Relaxed structures from a DFT study of these cases:
- an inhibitor layer of (dimethylamino)trimethylsilane (bound by SiMe3(NMe2) + H* → SiC3H9* + C2H7N) on hydroxylated rutile SnO2(110), with 4.7 terminal OH and 4.7 bridging OH per nm²
- a full inhibitor layer of (dimethylamino)trimethylsilane (bound by SiMe3(NMe2) + H* → SiC3H9* + C2H7N) on hydroxylated rutile SnO2(110), with 4.7 terminal OH and 4.7 bridging OH per nm²

They can include metastable forms and reference structures, such as a clean host or a free molecule. Learned potentials proposed many of the starting structures, and made any amorphous part.

A slab (C6H40O108Si2Sn48), relaxed in r2SCAN+rVV10 with the first 90 atoms held:
204
Lattice="11.7086 0 0 4.0184 10.9974 0 0 0 32.5" pbc="T T F"
H 0.828 0.143 6.004
H 3.453 1.976 6.006
H 6.062 3.806 6
H 8.692 5.643 6.003
H 11.317 7.475 6.007
H 13.927 9.304 6.001
O 2.922 1.295 6.444
O 5.537 3.125 6.444
O 8.164 4.962 6.444
O 10.786 6.794 6.445
O 13.402 8.622 6.445
O 4.319 10.459 6.444
H 6.565 1.755 6.693
H 9.187 3.588 6.692
H 11.807 5.422 6.694
H 2.718 7.256 6.695
H 5.341 9.089 6.694
H 7.963 10.921 6.693
O 7.095 1.01 7.107
O 9.716 2.843 7.107
O 12.337 4.676 7.109
O 3.249 6.51 7.108
O 5.871 8.343 7.108
O 8.492 10.176 7.108
O 9.669 0.12 8.24
O 12.29 1.953 8.241
O 3.202 3.786 8.242
O 5.824 5.619 8.24
O 8.445 7.452 8.241
O 11.066 9.284 8.242
Sn 2.659 1.777 8.392
Sn 5.279 3.61 8.392
Sn 7.901 5.443 8.391
Sn 10.522 7.275 8.392
Sn 13.143 9.109 8.392
Sn 4.056 10.942 8.392
Sn 8.5 1.793 8.464
Sn 11.122 3.626 8.466
Sn 2.034 5.459 8.466
Sn 4.655 7.292 8.465
Sn 7.277 9.125 8.466
Sn 9.898 10.958 8.466
O 4.719 1.633 8.638
O 7.339 3.466 8.635
O 9.961 5.299 8.638
O 12.582 7.132 8.639
O 3.494 8.965 8.635
O 6.116 10.798 8.637
O 7.262 0.776 9.745
O 9.883 2.609 9.745
O 12.504 4.442 9.746
O 3.417 6.274 9.745
O 6.038 8.107 9.745
O 8.659 9.94 9.746
O 11.658 0.071 10.449
O 2.571 1.904 10.45
O 5.192 3.738 10.449
O 7.813 5.571 10.449
O 10.434 7.403 10.45
O 13.055 9.236 10.45
Sn 1.314 0.911 11.747
O 5.114 1.058 11.712
Sn 3.936 2.744 11.747
O 7.735 2.891 11.712
Sn 6.556 4.577 11.747
O 10.356 4.724 11.713
Sn 9.178 6.41 11.747
O 12.977 6.557 11.713
Sn 11.799 8.243 11.747
O 3.89 8.39 11.713
Sn 14.42 10.076 11.748
O 6.511 10.223 11.714
Sn 7.173 0.905 11.802
Sn 9.794 2.737 11.802
Sn 12.415 4.57 11.802
Sn 3.328 6.403 11.802
Sn 5.949 8.236 11.802
Sn 8.57 10.069 11.803
O 9.226 0.759 11.857
O 11.847 2.592 11.857
O 2.76 4.425 11.858
O 5.381 6.258 11.858
O 8.002 8.091 11.858
O 10.623 9.924 11.857
O 2.657 1.782 13.054
O 5.278 3.615 13.054
O 7.899 5.448 13.054
O 10.52 7.281 13.055
O 13.141 9.114 13.055
O 4.054 10.947 13.054
O 9.742 2.81 13.849
O 12.36 4.641 13.848
O 3.278 6.477 13.844
O 5.901 8.31 13.849
O 8.52 10.142 13.85
O 7.122 0.976 13.852
O 9.643 0.166 15.043
O 12.262 1.998 15.041
O 3.175 3.83 15.044
O 5.797 5.666 15.043
O 8.417 7.495 15.042
O 11.037 9.331 15.045
Sn 11.695 0.02 15.1
Sn 2.605 1.853 15.1
Sn 5.229 3.686 15.097
Sn 7.85 5.518 15.101
Sn 13.707 5.511 15.146
Sn 10.469 7.352 15.098
Sn 13.091 9.186 15.097
Sn 5.84 0.013 15.163
O 4.664 1.7 15.189
Sn 8.468 1.848 15.158
O 7.288 3.533 15.193
Sn 11.082 3.676 15.16
O 9.908 5.365 15.192
O 12.529 7.199 15.19
Sn 4.622 7.348 15.153
O 3.441 9.031 15.186
Sn 7.246 9.179 15.158
O 6.064 10.864 15.196
O 12.454 4.513 16.447
O 3.369 6.34 16.439
O 7.21 0.857 16.454
O 9.831 2.682 16.466
O 5.987 8.189 16.455
O 8.606 10.008 16.463
O 11.611 0.15 17.156
O 2.508 1.982 17.159
O 5.149 3.807 17.151
O 7.76 5.648 17.16
O 10.376 7.481 17.154
O 12.996 9.326 17.15
O 5.046 1.112 18.227
O 12.928 6.624 18.24
O 3.825 8.452 18.222
O 7.698 2.964 18.293
O 10.305 4.785 18.258
O 6.473 10.288 18.312
Sn 1.281 0.96 18.442
Sn 3.904 2.794 18.426
Sn 6.521 4.628 18.439
Sn 9.145 6.46 18.437
Sn 11.767 8.295 18.424
Sn 14.383 10.129 18.431
Sn 7.115 0.985 18.502
Sn 9.746 2.809 18.543
Sn 12.366 4.646 18.497
Sn 3.275 6.478 18.491
Sn 5.89 8.31 18.509
Sn 8.524 10.135 18.539
O 2.735 4.469 18.649
O 5.351 6.299 18.649
O 9.193 0.804 18.671
O 11.825 2.637 18.685
O 7.969 8.132 18.681
O 10.598 9.965 18.666
O 2.685 1.756 19.801
O 5.302 3.575 19.787
O 7.925 5.418 19.798
O 10.567 7.235 19.784
O 13.168 9.075 19.787
O 4.091 10.894 19.786
H 3.212 1.023 20.221
H 5.836 2.807 20.178
H 8.45 4.683 20.222
H 11.113 6.486 20.184
H 13.697 8.331 20.203
H 4.612 10.117 20.179
O 6.744 1.45 20.427
O 12.148 5.18 20.437
O 3.028 6.971 20.442
O 5.491 8.743 20.441
O 9.524 3.299 20.477
O 8.325 10.629 20.483
H 6.122 0.792 20.774
H 4.877 8.076 20.79
H 11.668 4.498 20.925
H 2.513 6.287 20.896
H 8.725 0.413 21.529
H 7.446 7.736 21.58
H 10.475 0.455 21.798
H 9.208 7.776 21.761
Si 9.505 2.714 22.029
Si 8.262 10.04 22.037
C 9.516 0.858 22.131
C 8.267 8.183 22.139
H 5.834 10.432 22.343
H 11.964 2.956 22.438
H 7.091 3.129 22.372
H 10.705 10.28 22.501
H 2.746 0.879 22.775
H 8.04 4.557 22.815
C 6.745 10.785 22.83
C 11.046 3.324 22.908
C 8.011 3.464 22.856
C 9.779 10.653 22.948
H 5.828 0.746 22.997
H 11.102 4.414 22.978
H 9.366 0.549 23.17
H 8.171 7.881 23.186
H 11.047 2.943 23.933
H 7.958 3.177 23.91
H 6.685 10.513 23.887
H 9.752 10.287 23.979
